Relaxed point defects in TlGaSe2 (I4/mcm)

Each is one defect in a periodic cell, named by the atoms that it adds and removes. Nearby atoms may have rearranged, and its site needn't be the most stable one. Unless it was free, the lattice is the bulk crystal's, which may come from another functional.

One Ga vacancy (Ga15Se32Tl16), relaxed in r2SCAN+rVV10:
63
Lattice="0 0 12.8407 8.0252 -8.0252 -6.4203 8.0252 8.0252 6.4203" pbc="T T T"
Tl 8.131 -7.56 -4.773
Se 9.437 -5.456 -3.018
Ga 8.01 -4.029 -1.765
Tl 4 -3.951 -1.57
Se 6.701 -5.339 -0.087
Se 9.322 -2.717 -0.09
Se 13.342 -1.277 0.036
Se 5.303 -1.324 0.071
Ga 8.013 -4.027 1.432
Tl 12.014 -3.897 1.634
Ga 4.008 -0.026 1.631
Tl 8.141 -0.027 1.635
Ga 12.059 0.02 1.644
Se 9.329 -5.349 3.044
Se 6.691 -2.71 3.044
Se 2.67 -1.29 3.231
Se 10.754 -1.285 3.243
Se 5.27 1.311 3.234
Se 13.348 1.31 3.249
Se 9.33 2.725 3.245
Ga 8.002 -4.037 4.468
Ga 3.936 0.042 4.825
Tl 3.993 3.905 4.85
Tl 0.064 -0.015 4.852
Ga 12.048 0.01 4.857
Tl 7.964 0.18 4.884
Ga 8.008 3.994 4.853
Se 5.262 -1.28 6.397
Se 13.283 -1.336 6.456
Se 10.702 1.246 6.456
Se 2.69 1.29 6.492
Se 6.727 2.687 6.461
Se 9.292 5.301 6.459
Se 7.159 -4.878 6.584
Se 8.866 -3.174 6.573
Tl 11.542 -4.14 8.066
Tl 4.473 -3.907 8.067
Tl 7.898 -0.498 8.067
Ga 3.988 -0.006 8.051
Ga 11.988 -0.049 8.065
Tl 15.909 -0.002 8.059
Tl 12.038 3.873 8.058
Ga 8.011 3.994 8.069
Se 2.724 -1.344 9.652
Se 10.697 -1.341 9.666
Se 5.324 1.257 9.654
Se 13.292 1.254 9.666
Se 9.28 2.672 9.669
Se 6.738 5.317 9.666
Se 6.582 -2.602 9.823
Ga 4.055 -0.077 11.245
Tl 7.919 -0.019 11.271
Ga 11.995 -0.043 11.278
Tl 4.192 3.951 11.303
Ga 8.007 3.994 11.273
Tl 11.821 4.034 11.307
Se 2.734 1.249 12.818
Se 10.76 1.303 12.876
Se 6.7 2.714 12.881
Se 9.314 5.278 12.88
Ga 8.007 3.997 14.489
Se 6.685 5.267 16.089
Tl 8.049 7.809 17.729
